Relaxed point defects in Al2BiSe4 (P4/nnc)

Each is one defect in a periodic cell, named by the atoms that it adds and removes. Nearby atoms may have rearranged, and its site needn't be the most stable one. Unless it was free, the lattice is the bulk crystal's, which may come from another functional.

Al in place of one Se atom (Al17Bi8Se31, charge -1), relaxed in r2SCAN+rVV10:
56
Lattice="7.7935 7.7935 0 -7.7935 7.7935 0 0 0 12.4423" pbc="T T T"
Al 3.872 7.664 0.031
Bi 0.145 0.187 1.527
Se -1.482 2.6 1.531
Se -2.774 6.801 1.502
Bi -0.107 7.924 1.532
Se 2.632 9.091 1.53
Al -5.328 9.641 1.542
Se -1.232 10.429 1.508
Se 1.734 4.294 1.596
Se 4.92 6.227 1.567
Se 1.444 12.957 1.563
Al 0.004 3.587 3.15
Al 3.824 7.666 3.073
Al -3.947 8.191 3.139
Al 0.067 11.772 3.103
Se -1.183 5.171 4.534
Bi -3.898 3.951 4.583
Se -5.13 6.602 4.643
Se 5.13 9 4.626
Se -1.303 13.033 4.619
Se 2.491 6.465 4.679
Se 1.262 10.418 4.674
Bi -3.916 11.58 4.685
Se -2.402 9.079 4.803
Se 1.187 2.391 4.853
Al -0.05 3.901 6.231
Al -3.812 7.778 6.231
Al 3.827 7.757 6.195
Al -0.02 11.767 6.198
Se 1.226 13.107 7.748
Se -1.339 2.608 7.793
Bi 3.885 3.884 7.832
Se 1.211 5.245 7.758
Se -2.51 6.484 7.781
Se 5.19 6.531 7.756
Se -5.18 9.014 7.764
Se 2.534 9.028 7.773
Se -1.235 10.423 7.759
Bi 3.849 11.705 7.759
Al -0.07 3.96 9.327
Al -3.834 7.788 9.316
Al 3.865 7.765 9.34
Al 0.019 11.743 9.319
Se 1.299 2.601 10.738
Se -2.521 9.24 10.691
Bi -7.758 7.761 10.845
Bi 0.02 7.834 10.83
Se 1.408 10.465 10.828
Se 2.605 6.396 10.871
Se -5.081 6.579 10.933
Se 5.118 9.04 10.924
Se -1.292 12.931 10.937
Se -1.268 5.172 11.031
Al 0.022 3.683 12.437
Al -3.969 8.275 12.371
Al 0.158 11.741 12.42

Al in place of one Se atom (Al17Bi8Se31, charge -3), loosely relaxed in r2SCAN+rVV10:
56
Lattice="7.7935 7.7935 0 -7.7935 7.7935 0 0 0 12.4423" pbc="T T T"
Al 0.003 3.818 0.026
Al 3.921 7.67 0.044
Al 0.072 11.722 0.033
Al -3.948 8.177 0.11
Se -1.458 2.681 1.54
Se -2.71 6.548 1.505
Se 2.637 9.036 1.539
Se -1.304 10.475 1.537
Se 1.314 5.097 1.571
Se 5.082 6.312 1.568
Bi -0.089 7.702 1.582
Al -5.108 9.856 1.622
Se 1.427 12.93 1.572
Bi -7.34 8.171 1.661
Al -4.054 7.968 3.008
Al -0.038 3.816 3.093
Al 3.884 7.671 3.067
Al 0.027 11.735 3.078
Bi -3.962 11.415 4.355
Se -1.273 5.218 4.641
Se 5.177 8.981 4.648
Bi 3.857 11.692 4.618
Se -1.317 12.957 4.639
Se 1.133 2.499 4.734
Se 2.548 6.449 4.65
Se -5.196 6.495 4.681
Se -2.489 8.965 4.705
Se 1.242 10.356 4.66
Al -0.056 3.922 6.238
Al -3.866 7.737 6.212
Al 3.868 7.712 6.185
Al -0.033 11.688 6.193
Bi -3.909 11.622 7.728
Se -1.286 2.565 7.79
Se 1.227 5.238 7.759
Se -2.557 6.478 7.788
Se 5.213 6.495 7.755
Se -5.203 8.986 7.769
Se 2.566 8.986 7.774
Se -1.244 10.363 7.774
Bi 3.865 11.649 7.792
Se 1.235 13.011 7.759
Al -0.019 3.921 9.326
Al 3.913 7.734 9.349
Al 0.001 11.691 9.349
Al -3.845 7.787 9.357
Se 1.354 2.682 10.843
Se -2.513 9.153 10.782
Se -1.336 5.127 10.922
Se 2.674 6.375 10.88
Bi -7.687 7.821 10.94
Bi 0.012 7.753 10.88
Se 5.133 9.057 10.917
Se 1.348 10.427 10.885
Se -1.26 12.976 10.92
Se -5.084 6.571 10.976

Al in place of one Se atom (Al17Bi8Se31, charge +2, atomic moments summing to 0.5 μB), loosely relaxed in r2SCAN+rVV10:
56
Lattice="7.7935 7.7935 0 -7.7935 7.7935 0 0 0 12.4423" pbc="T T T"
Al -0.043 3.737 0.047
Bi -0.027 0.105 1.544
Se -1.58 2.652 1.52
Bi 0.116 7.985 1.503
Se 2.709 9.199 1.512
Se -1.242 10.378 1.495
Se 5.117 6.427 1.578
Se 1.332 13.017 1.569
Se 1.586 4.49 1.675
Se -2.596 6.546 1.714
Al -5.598 9.91 2.352
Al 3.872 7.798 3.116
Al -3.864 8.062 3.088
Al 0.025 11.719 3.105
Al -0.215 3.739 3.17
Se -1.252 5.253 4.645
Se 2.538 6.511 4.638
Se -5.21 6.669 4.57
Bi 3.827 11.741 4.608
Se -1.316 13.012 4.647
Se 1.074 2.326 4.687
Se -2.436 9.09 4.739
Se 5.142 9.094 4.686
Se 1.231 10.363 4.661
Bi -3.81 11.68 4.73
Al -0.059 3.932 6.228
Al -3.885 7.821 6.188
Al 3.82 7.793 6.217
Al -0.052 11.668 6.216
Se -2.557 6.52 7.708
Se 5.22 6.54 7.732
Bi 3.806 11.754 7.747
Se 1.187 13.099 7.681
Se -1.326 2.603 7.762
Se 1.224 5.244 7.757
Se 2.523 9.035 7.803
Se -5.235 9.061 7.752
Se -1.267 10.36 7.818
Bi 3.909 3.914 7.859
Al -3.919 7.762 9.25
Al -0.065 3.925 9.287
Al 3.904 7.771 9.31
Al 0.009 11.763 9.297
Se -5.087 6.245 10.731
Se 1.254 2.642 10.834
Bi 0.175 7.991 10.788
Se 1.442 10.548 10.838
Se 2.665 6.449 10.912
Se -2.643 8.951 10.928
Se 5.216 9.086 10.858
Se -1.35 12.933 10.907
Bi -0.013 15.561 10.852
Se -1.223 5.276 11.032
Al -3.156 6.856 11.919
Al 3.943 7.781 12.435
Al 0.087 11.757 12.413

Al in place of one Se atom (Al17Bi8Se31, charge -2, atomic moments summing to 0.6 μB), relaxed in r2SCAN+rVV10:
56
Lattice="7.7935 7.7935 0 -7.7935 7.7935 0 0 0 12.4423" pbc="T T T"
Al 3.872 7.662 0.041
Al 0.026 11.743 0.048
Bi 0.145 0.203 1.536
Se -1.471 2.657 1.522
Se -2.797 6.713 1.506
Bi -0.03 7.595 1.524
Se 2.592 9.051 1.525
Al -5.308 9.61 1.543
Se 1.788 4.262 1.575
Se 4.935 6.238 1.576
Se -1.358 10.553 1.568
Se 1.397 13.006 1.556
Al 0.03 3.633 3.125
Al 3.817 7.676 3.059
Al -3.907 8.168 3.116
Al -0.021 11.811 3.07
Se -1.174 5.183 4.537
Bi -3.923 3.97 4.57
Se -5.132 6.617 4.645
Se 5.117 9.017 4.615
Se 1.251 10.472 4.645
Se 2.503 6.463 4.679
Bi -3.874 11.584 4.662
Se -1.309 13.077 4.672
Se 1.2 2.409 4.824
Se -2.383 9.074 4.8
Al -0.038 3.899 6.213
Al -3.807 7.79 6.225
Al 3.83 7.766 6.187
Al -0.008 11.78 6.205
Se 1.218 5.236 7.749
Se 5.196 6.545 7.748
Se -1.325 2.591 7.765
Se -2.514 6.49 7.775
Se -5.169 9.025 7.763
Se 2.537 9.032 7.775
Se -1.223 10.432 7.767
Bi -3.892 11.682 7.818
Bi 3.857 11.701 7.757
Se 1.244 13.098 7.771
Al -0.059 3.934 9.308
Al -3.826 7.796 9.324
Al 3.875 7.769 9.343
Al 0.025 11.74 9.351
Se 1.314 2.612 10.744
Se -2.509 9.219 10.711
Se 2.639 6.382 10.858
Se -5.084 6.576 10.921
Bi -7.752 7.772 10.856
Bi 0.036 7.805 10.874
Se 5.116 9.05 10.929
Se 1.352 10.478 10.904
Se -1.311 12.967 10.91
Se -1.288 5.142 10.975
Al 0.033 3.734 12.429
Al -3.94 8.233 12.394

Se in place of one Bi atom (Al16Bi7Se33, charge -1), relaxed in r2SCAN+rVV10:
56
Lattice="7.7935 7.7935 0 -7.7935 7.7935 0 0 0 12.4423" pbc="T T T"
Al 3.862 7.595 0.079
Al -3.859 7.995 0.084
Se -7.786 7.791 1.218
Se -1.216 2.396 1.489
Se -2.649 6.491 1.54
Se 2.649 9.09 1.543
Se 1.22 13.189 1.481
Se 1.252 5.117 1.559
Se 4.795 6.107 1.63
Bi 0.004 7.791 1.601
Se -4.784 9.485 1.644
Se -1.245 10.467 1.559
Al 0.031 3.731 3.084
Al 3.816 7.652 3.092
Al -3.807 7.927 3.095
Al -0.032 11.865 3.08
Bi -3.897 3.9 4.618
Se -1.23 5.117 4.617
Se -5.149 6.591 4.626
Se 5.149 8.999 4.622
Se 1.233 10.475 4.608
Bi -3.897 11.682 4.646
Se 1.284 2.476 4.7
Se 2.471 6.508 4.742
Se -2.46 9.068 4.745
Se -1.285 13.11 4.7
Al 0.012 3.83 6.212
Al -3.846 7.797 6.223
Al 3.848 7.791 6.218
Al -0.006 11.759 6.208
Se -1.266 2.531 7.786
Bi -3.898 3.896 7.789
Se 1.232 5.199 7.758
Se -2.545 6.524 7.793
Se 5.202 6.555 7.773
Se -5.192 9.036 7.783
Se 2.546 9.056 7.793
Se -1.221 10.389 7.758
Bi -3.887 11.693 7.797
Se 1.267 13.065 7.781
Al -0.008 3.885 9.333
Al 0.014 11.71 9.331
Al -3.86 7.806 9.362
Al 3.862 7.771 9.358
Se 1.352 2.636 10.867
Se -1.342 5.124 10.904
Se 2.595 6.395 10.855
Bi 0.003 7.79 10.877
Se -2.586 9.183 10.855
Se 1.345 10.464 10.899
Se -1.358 12.945 10.865
Se -5.099 6.563 10.986
Se 5.1 9.023 10.978
Bi 0 15.585 10.961
Al -0.001 3.838 12.434
Al 0 11.745 12.429

Se in place of one Bi atom (Al16Bi7Se33, charge -3), relaxed in r2SCAN+rVV10:
56
Lattice="7.7935 7.7935 0 -7.7935 7.7935 0 0 0 12.4423" pbc="T T T"
Al 3.952 7.73 0.016
Al -3.997 7.922 0.046
Al -0.087 3.851 0.061
Al 0.121 11.909 0.071
Se -2.645 6.572 1.532
Se 2.659 9.056 1.541
Se 0.4 13.901 1.502
Se -1.398 2.638 1.586
Se 1.269 5.172 1.556
Se 5.095 6.386 1.571
Bi -0.04 7.878 1.594
Se -5.174 9.236 1.591
Se -1.232 10.554 1.555
Se 2.208 12.15 1.596
Al 0.157 11.895 3.015
Al -0.09 3.888 3.069
Al 3.928 7.739 3.083
Al -3.946 7.901 3.059
Bi 3.886 3.917 4.62
Se -5.223 6.57 4.644
Bi 3.849 11.703 4.635
Se 1.211 2.611 4.675
Se -1.284 5.264 4.675
Se 2.53 6.552 4.664
Se -2.577 9.076 4.675
Se 5.185 9.055 4.675
Se 1.222 10.41 4.681
Se -1.278 13.025 4.705
Al -0.039 3.931 6.216
Al -3.912 7.813 6.213
Al 3.846 7.812 6.21
Al -0.035 11.702 6.225
Se -1.281 2.608 7.78
Bi 3.873 3.918 7.794
Se 1.222 5.254 7.773
Se -2.609 6.553 7.783
Se 5.174 6.566 7.765
Se -5.239 9.065 7.766
Se 2.511 9.055 7.765
Se -1.284 10.355 7.762
Bi 3.854 11.696 7.823
Se 1.219 13.033 7.769
Al 3.853 7.822 9.344
Al -0.053 11.711 9.33
Al -0.02 3.923 9.363
Al -3.94 7.804 9.363
Bi 7.699 7.823 10.779
Se -1.368 12.934 10.847
Se 1.272 2.671 10.901
Se -1.347 5.189 10.91
Se -5.183 6.526 10.924
Se 2.611 6.472 10.887
Bi -0.029 7.853 10.887
Se 5.082 9.149 10.883
Se -2.678 9.172 10.884
Se 1.299 10.485 10.873

Se in place of one Bi atom (Al16Bi7Se33, charge -5), relaxed in r2SCAN+rVV10:
56
Lattice="7.7935 7.7935 0 -7.7935 7.7935 0 0 0 12.4423" pbc="T T T"
Al -0.142 3.878 0.076
Al 3.953 7.572 0.061
Al -3.908 8.02 0.077
Al 0.143 11.724 0.086
Se -7.7 7.705 0.859
Se -1.349 10.42 1.44
Se 1.255 5.16 1.549
Se 2.68 8.984 1.513
Se -1.596 2.892 1.609
Se 4.925 6.13 1.637
Se -2.714 6.569 1.58
Bi 0.012 7.817 1.617
Se -4.864 9.54 1.605
Se 1.611 12.545 1.736
Al -0.171 3.986 3.114
Al 3.927 7.662 3.107
Al -3.92 7.992 3.088
Al 0.071 11.387 3.097
Se 0.879 9.614 4.483
Se 1.214 2.66 4.644
Se -5.379 6.835 4.642
Se 5.186 9.014 4.618
Bi -3.816 11.711 4.606
Se -1.074 12.854 4.649
Se -1.232 5.38 4.707
Se 2.595 6.456 4.745
Se -2.536 9.06 4.738
Bi 3.038 11.808 4.85
Al 0.439 11.594 6.075
Al -0.007 4.023 6.174
Al -3.927 7.842 6.215
Al 3.942 7.812 6.184
Se -2.574 6.564 7.739
Se -1.085 10.386 7.694
Se -1.244 2.666 7.757
Se 1.33 5.227 7.782
Se 5.277 6.581 7.777
Se 2.587 9.026 7.773
Se -5.167 9.11 7.833
Bi -3.731 11.695 7.778
Bi -3.963 3.968 7.883
Se 1.223 13.126 7.938
Al 0.026 3.952 9.337
Al -3.817 7.812 9.362
Al 3.889 7.781 9.354
Al 0.009 11.682 9.375
Se 2.647 6.386 10.848
Se 1.295 2.744 10.925
Se -1.341 5.202 10.866
Se -4.998 6.535 10.947
Bi -7.766 7.78 10.854
Bi 0.031 7.805 10.857
Se 5.082 9.061 10.941
Se -2.569 9.194 10.852
Se 1.393 10.437 10.888
Se -1.334 12.834 10.943

Se in place of one Bi atom (Al16Bi7Se33, charge -2, atomic moments summing to 0.7 μB), loosely relaxed in r2SCAN+rVV10:
56
Lattice="7.7935 7.7935 0 -7.7935 7.7935 0 0 0 12.4423" pbc="T T T"
Al 3.913 7.778 0.014
Al -0.088 3.864 0.059
Al -3.958 7.925 0.052
Al 0.085 11.887 0.075
Se 1.28 5.169 1.549
Se -2.627 6.562 1.534
Se 2.66 9.12 1.546
Se 0.166 13.934 1.54
Se -1.365 2.607 1.576
Se 5.057 6.409 1.555
Bi -0.03 7.866 1.574
Se -5.188 9.202 1.581
Se -1.257 10.528 1.552
Se 2.093 12.323 1.56
Al 0.127 11.842 3.036
Al -0.07 3.875 3.067
Al 3.923 7.789 3.09
Al -3.948 7.882 3.062
Bi 3.883 3.912 4.615
Se -5.23 6.558 4.646
Bi 3.876 11.708 4.648
Se 1.228 2.602 4.676
Se -1.271 5.258 4.666
Se 2.544 6.566 4.66
Se -2.585 9.073 4.672
Se 5.216 9.061 4.677
Se 1.241 10.378 4.672
Se -1.264 13.002 4.706
Al -0.016 3.936 6.211
Al -3.922 7.809 6.207
Al 3.866 7.818 6.207
Al -0.022 11.67 6.217
Se -1.273 2.606 7.769
Bi 3.878 3.913 7.783
Se 1.232 5.256 7.78
Se -2.603 6.561 7.781
Se 5.192 6.558 7.762
Se -5.252 9.06 7.769
Se 2.539 9.061 7.773
Se -1.277 10.34 7.766
Bi 3.868 11.706 7.81
Se 1.226 13.024 7.758
Al 3.868 7.805 9.339
Al -0.029 11.691 9.316
Al -0.028 3.927 9.352
Al -3.93 7.818 9.354
Se -1.357 12.938 10.829
Se 1.28 2.667 10.896
Se -1.353 5.18 10.905
Se -5.164 6.511 10.93
Se 2.611 6.483 10.891
Bi -0.029 7.848 10.885
Bi 7.753 7.797 10.918
Se 5.115 9.141 10.877
Se -2.674 9.179 10.879
Se 1.292 10.474 10.884

Se in place of one Al atom (Al15Bi8Se33, charge +3), loosely relaxed in r2SCAN+rVV10:
56
Lattice="7.7935 7.7935 0 -7.7935 7.7935 0 0 0 12.4423" pbc="T T T"
Se -2 6.754 1.161
Se -1.386 2.684 1.501
Se 5.157 6.424 1.493
Bi 7.675 7.775 1.527
Se 2.572 9.055 1.52
Se 1.385 12.989 1.518
Se 1.273 5.265 1.583
Se -5.051 9.109 1.606
Se -1.16 10.322 1.559
Bi 0.186 7.957 2.647
Al -0.053 3.906 3.075
Al 3.97 7.805 3.058
Al 0.028 11.776 3.066
Se -4.047 7.534 3.158
Se 1.223 2.585 4.631
Bi 3.798 3.956 4.555
Se -1.308 5.251 4.643
Se 2.598 6.573 4.627
Se 5.248 9.107 4.625
Se 1.224 10.344 4.613
Se -1.282 13.035 4.615
Se -2.744 8.923 4.655
Bi 3.905 11.649 4.664
Se -5.561 6.626 4.878
Al -0.015 3.915 6.205
Al 3.936 7.843 6.216
Al -0.063 11.688 6.176
Al -4.065 7.778 6.377
Bi 3.882 3.954 7.721
Se 1.265 5.274 7.7
Se -2.596 6.538 7.747
Se 5.242 6.549 7.743
Se 2.542 9.051 7.715
Se -1.303 10.309 7.653
Se 1.247 12.982 7.717
Se -1.221 2.552 7.763
Bi 3.899 11.638 7.811
Se -5.3 9.095 7.882
Al 0.117 3.878 9.268
Al -3.894 7.78 9.333
Al 3.84 7.775 9.292
Al -0.034 11.608 9.267
Se -1.316 5.165 10.728
Se -2.544 9.212 10.744
Se 2.547 6.414 10.804
Se 1.312 10.301 10.767
Bi -0.014 15.57 10.821
Se 5.117 9.072 10.881
Se -1.281 12.889 10.884
Se 1.341 2.663 10.973
Se -5.058 6.494 10.977
Bi -0.191 7.67 11.41
Al -0.052 3.971 12.427
Al 3.834 7.681 12.351
Al -3.729 7.916 12.367
Al 0.147 11.639 12.375

Se in place of one Al atom (Al15Bi8Se33, charge -1), relaxed in r2SCAN+rVV10:
56
Lattice="7.7935 7.7935 0 -7.7935 7.7935 0 0 0 12.4423" pbc="T T T"
Al 3.905 7.881 0.012
Al -0.159 11.653 0.033
Se -2.325 6.236 1.093
Se -1.283 2.642 1.522
Se 1.372 5.147 1.511
Bi -0.024 7.775 1.507
Se 2.677 9.238 1.534
Se 1.202 12.894 1.535
Se 5.118 6.517 1.568
Se -1.449 10.387 1.595
Bi -0.008 15.548 1.583
Se -4.978 8.748 1.714
Se -4.088 6.856 2.959
Al 0.009 3.932 3.086
Al 3.852 7.883 3.116
Al -0.091 11.662 3.134
Se 1.238 2.56 4.627
Se -1.264 5.274 4.626
Se 2.524 6.648 4.652
Se 5.185 9.163 4.66
Se 1.214 10.365 4.698
Bi -3.822 11.584 4.695
Bi 3.772 11.783 4.724
Se -1.265 13.051 4.704
Se -2.48 9.234 4.825
Se -5.491 6.609 5.039
Al 0.003 3.923 6.154
Al 3.855 7.868 6.193
Al -3.877 7.957 6.194
Al -0.044 11.686 6.261
Se -1.234 2.58 7.718
Se 1.285 5.24 7.708
Se -2.558 6.615 7.746
Se 5.232 6.621 7.735
Bi 3.915 3.952 7.841
Se -5.232 9.141 7.818
Se 2.574 9.122 7.807
Se 1.23 13.019 7.824
Bi -3.872 3.979 7.875
Se -1.255 10.376 7.854
Al 0.109 3.842 9.257
Al -3.901 7.831 9.308
Al 3.929 7.85 9.321
Al -0.027 11.713 9.388
Se -1.232 5.127 10.735
Se -5.134 6.429 10.836
Bi 0.034 7.84 10.805
Se 1.381 2.614 10.916
Se 2.667 6.532 10.885
Bi -7.777 7.781 10.877
Se -2.654 9.161 10.878
Se 5.194 9.168 10.885
Se -1.403 12.973 10.905
Se 1.288 10.465 10.956
Al 0.003 3.923 12.397
Al -3.773 7.67 12.36

Se in place of one Al atom (Al15Bi8Se33, charge -3), loosely relaxed in r2SCAN+rVV10:
56
Lattice="7.7935 7.7935 0 -7.7935 7.7935 0 0 0 12.4423" pbc="T T T"
Al 3.971 7.821 0.038
Al -3.819 7.901 0.09
Al -0.036 11.63 0.064
Se -5.109 9.593 1.129
Se -2.53 6.441 1.394
Se -1.316 2.684 1.533
Se 1.331 5.185 1.506
Se 5.229 6.48 1.55
Bi -0.162 7.712 1.537
Bi -7.506 7.912 1.611
Se 2.728 9.149 1.562
Se -1.419 10.411 1.586
Se 1.334 12.824 1.574
Al -0.016 3.967 3.084
Al 3.951 7.782 3.09
Se -5.153 7.86 3.09
Al -0.01 11.615 3.123
Se -1.304 5.331 4.608
Se 2.612 6.528 4.63
Se 1.201 2.657 4.687
Se 5.292 9.005 4.668
Se 1.249 10.297 4.71
Bi -3.791 11.437 4.657
Bi 3.837 11.735 4.653
Se -1.242 12.955 4.7
Se -2.415 9.058 4.809
Se -5.38 6.317 5.079
Al -0.03 4.043 6.162
Al -3.828 7.782 6.162
Al 3.929 7.756 6.173
Al -0.001 11.634 6.265
Se -1.244 2.618 7.679
Se 1.267 5.301 7.732
Se -2.545 6.507 7.787
Se 5.242 6.51 7.766
Se -5.191 9.019 7.761
Se 2.605 9.009 7.768
Se -1.261 10.338 7.841
Bi -3.904 11.643 7.797
Bi 3.909 11.662 7.824
Se 1.232 12.941 7.87
Al -0.027 3.958 9.244
Al -3.861 7.78 9.34
Al 3.938 7.769 9.338
Al -0.026 11.643 9.417
Se 1.293 2.693 10.756
Se -1.338 5.152 10.836
Bi -7.697 7.776 10.792
Bi 0.018 7.77 10.823
Se -2.569 9.134 10.834
Se -5.086 6.505 10.949
Se 2.704 6.465 10.92
Se 5.193 9.12 10.854
Se 1.326 10.395 10.948
Se -1.308 12.947 10.948
Al 0.006 3.905 12.397

Se in place of one Al atom (Al15Bi8Se33, charge -5), loosely relaxed in r2SCAN+rVV10:
56
Lattice="7.7935 7.7935 0 -7.7935 7.7935 0 0 0 12.4423" pbc="T T T"
Al -0.006 3.909 0.013
Se -2.49 7.385 0.252
Se 1.284 12.961 1.417
Se 5.054 6.424 1.478
Bi -0.197 7.925 1.479
Se -1.475 10.604 1.516
Se -1.277 2.61 1.577
Se 1.219 5.24 1.579
Bi -7.662 7.841 1.565
Se 2.757 9.233 1.567
Se -5.223 9.012 1.676
Se -3.193 5.425 2.222
Al -4.067 7.458 3.007
Al 3.918 7.8 3.046
Al -0.044 11.788 3
Al -0.061 3.973 3.149
Se -2.655 8.867 4.533
Se 1.251 10.422 4.501
Se 1.251 2.572 4.639
Bi -3.857 4.023 4.622
Se 5.266 9.026 4.629
Bi -3.89 11.576 4.56
Se -1.257 13.077 4.62
Se 2.628 6.521 4.657
Se -5.396 6.505 4.85
Se -1.157 5.216 4.899
Al 0.105 11.772 6.092
Al -3.928 7.773 6.237
Al 3.943 7.805 6.196
Al 0.108 3.808 6.323
Se -1.11 10.362 7.571
Se -5.324 9.08 7.69
Se 2.639 9.105 7.727
Se -1.187 2.483 7.821
Se 5.207 6.546 7.78
Se 1.29 13.015 7.759
Se 1.373 5.122 7.852
Se -2.606 6.688 7.911
Bi -3.773 11.515 7.862
Bi -3.826 3.99 7.971
Al -0.021 11.702 9.272
Al 0.115 3.76 9.383
Al 3.87 7.806 9.356
Al -3.999 8.019 9.468
Se -2.869 9.854 10.401
Se -1.305 4.979 10.795
Se -5.198 6.541 10.829
Se -1.342 13.05 10.772
Se 2.553 6.549 10.862
Bi -7.613 7.802 10.874
Bi -0.524 7.97 10.928
Se 5.097 9.155 10.881
Se 1.232 10.47 10.859
Se 1.456 2.643 11.02
Al 3.834 7.83 12.415
Al -0.119 11.754 12.365

Se in place of one Al atom (Al15Bi8Se33, charge +2, atomic moments summing to 0.7 μB), loosely relaxed in r2SCAN+rVV10:
56
Lattice="7.7935 7.7935 0 -7.7935 7.7935 0 0 0 12.4423" pbc="T T T"
Al 0.001 3.907 0.035
Se -2.457 6.51 1.297
Se 5.16 6.441 1.517
Bi 7.704 7.772 1.54
Se -5.097 9.172 1.516
Se 2.689 9.156 1.547
Se -1.296 10.427 1.515
Se 1.359 12.972 1.53
Se -1.357 2.651 1.556
Se 1.337 5.151 1.599
Bi 0.09 7.854 1.785
Al -0.031 3.894 3.135
Se -4.007 7.608 3.111
Al 3.943 7.801 3.095
Al 0.011 11.714 3.078
Bi 3.822 3.981 4.603
Se 1.221 10.319 4.625
Se -1.267 13.025 4.631
Se 1.239 2.575 4.69
Se -1.299 5.234 4.678
Se 2.586 6.548 4.657
Se -2.676 8.926 4.658
Se 5.262 9.059 4.667
Bi 3.889 11.622 4.659
Se -5.454 6.478 4.924
Al -0.015 3.921 6.24
Al 3.932 7.8 6.23
Al -0.021 11.674 6.169
Al -3.99 7.742 6.341
Se 2.555 9.04 7.747
Se -1.285 10.32 7.686
Se 1.242 12.997 7.725
Se -1.23 2.576 7.814
Bi 3.886 3.932 7.765
Se 1.254 5.276 7.767
Se -2.56 6.53 7.792
Se 5.248 6.54 7.777
Se -5.269 9.077 7.824
Bi 3.895 11.647 7.832
Al 0.056 3.928 9.341
Al -3.888 7.804 9.326
Al 3.886 7.796 9.318
Al -0.043 11.653 9.276
Bi 7.778 7.801 10.816
Se -2.6 9.204 10.81
Se 1.344 10.418 10.819
Se 1.359 2.65 10.947
Se -1.316 5.169 10.91
Se -5.136 6.48 10.892
Se 2.625 6.46 10.888
Se 5.145 9.139 10.87
Se -1.319 12.935 10.859
Bi 0.028 7.8 11.059
Al -3.848 7.875 12.327
Al 3.905 7.801 12.413
Al 0.048 11.697 12.4

Se in place of one Al atom (Al15Bi8Se33, charge -2, atomic moments summing to 0.7 μB), relaxed in r2SCAN+rVV10:
56
Lattice="7.7935 7.7935 0 -7.7935 7.7935 0 0 0 12.4423" pbc="T T T"
Al 3.918 7.844 0.028
Al -0.18 11.664 0.031
Se -2.379 6.269 1.104
Se -1.278 2.654 1.529
Se 1.371 5.159 1.514
Bi -0.049 7.765 1.536
Se 2.672 9.209 1.531
Se 1.202 12.899 1.51
Se 5.137 6.511 1.576
Bi -7.655 7.834 1.564
Se -5.083 8.979 1.58
Se -1.456 10.394 1.602
Al 0.038 3.916 3.097
Se -4.003 6.586 3.066
Al 3.877 7.866 3.11
Al -0.088 11.683 3.122
Se 1.259 2.521 4.629
Se 5.186 9.167 4.648
Bi -4.01 4.104 4.678
Se -1.193 5.254 4.659
Se 2.533 6.652 4.656
Se 1.229 10.395 4.674
Bi -3.82 11.567 4.684
Se -1.275 13.045 4.707
Se -2.537 9.191 4.783
Se -5.595 6.582 5.073
Al 0.039 3.881 6.165
Al -3.948 7.92 6.153
Al 3.865 7.885 6.182
Al -0.016 11.701 6.254
Se -1.233 2.574 7.728
Se 1.302 5.227 7.712
Se -2.582 6.618 7.722
Se 5.23 6.621 7.732
Bi 3.929 3.938 7.832
Se -5.229 9.143 7.823
Se 2.58 9.122 7.807
Se -1.246 10.359 7.817
Bi -3.864 3.995 7.889
Se 1.227 13.001 7.866
Al 0.1 3.85 9.258
Al -3.892 7.832 9.313
Al 3.925 7.846 9.322
Al -0.047 11.684 9.391
Se -1.239 5.125 10.75
Bi 0.021 7.827 10.814
Se 1.379 2.627 10.894
Se -5.13 6.46 10.859
Se 2.669 6.518 10.883
Bi -7.757 7.794 10.87
Se -2.635 9.155 10.872
Se 5.185 9.154 10.895
Se -1.411 12.976 10.892
Se 1.267 10.453 10.968
Al 0.016 3.919 12.403
Al -3.844 7.766 12.429

Se in place of one Al atom (Al15Bi8Se33, charge -4, atomic moments summing to 0.7 μB), loosely relaxed in r2SCAN+rVV10:
56
Lattice="7.7935 7.7935 0 -7.7935 7.7935 0 0 0 12.4423" pbc="T T T"
Al 0.005 3.893 0.012
Se -2.578 7.399 0.378
Se 1.294 12.96 1.426
Se 5.039 6.41 1.486
Bi -0.187 7.968 1.482
Se -1.457 10.597 1.52
Se -1.289 2.616 1.576
Se 1.212 5.25 1.568
Bi -7.686 7.838 1.566
Se 2.734 9.226 1.564
Se -5.279 9.083 1.695
Se -3.161 5.546 2.098
Al -4.081 7.532 2.989
Al 3.904 7.795 3.048
Al -0.027 11.788 3.014
Al -0.043 3.96 3.139
Se -2.654 8.897 4.525
Se 1.266 10.422 4.52
Bi -3.863 4.012 4.622
Se 5.243 9.042 4.627
Bi -3.902 11.599 4.591
Se -1.26 13.073 4.623
Se 1.246 2.59 4.674
Se 2.61 6.523 4.662
Se -1.184 5.235 4.844
Se -5.368 6.506 4.823
Al 0.08 11.752 6.103
Al -3.911 7.772 6.227
Al 3.929 7.811 6.196
Al 0.069 3.855 6.314
Se -1.153 10.351 7.587
Se -5.266 9.075 7.726
Se 2.612 9.097 7.731
Se -1.204 2.509 7.817
Se 1.349 5.155 7.847
Se 5.203 6.551 7.775
Bi -3.801 11.567 7.816
Se 1.274 13.006 7.751
Bi -3.846 3.971 7.942
Se -2.589 6.64 7.872
Al -0.034 11.684 9.265
Al 0.096 3.788 9.385
Al 3.866 7.813 9.352
Al -3.957 7.94 9.463
Se -2.726 9.63 10.552
Se -1.319 4.999 10.825
Se -5.188 6.487 10.828
Bi -7.598 7.784 10.837
Se 1.245 10.446 10.848
Se -1.342 13.027 10.777
Se 2.538 6.554 10.867
Bi -0.365 7.946 10.89
Se 5.105 9.142 10.882
Se 1.46 2.648 10.989
Al 3.838 7.828 12.422
Al -0.099 11.749 12.365
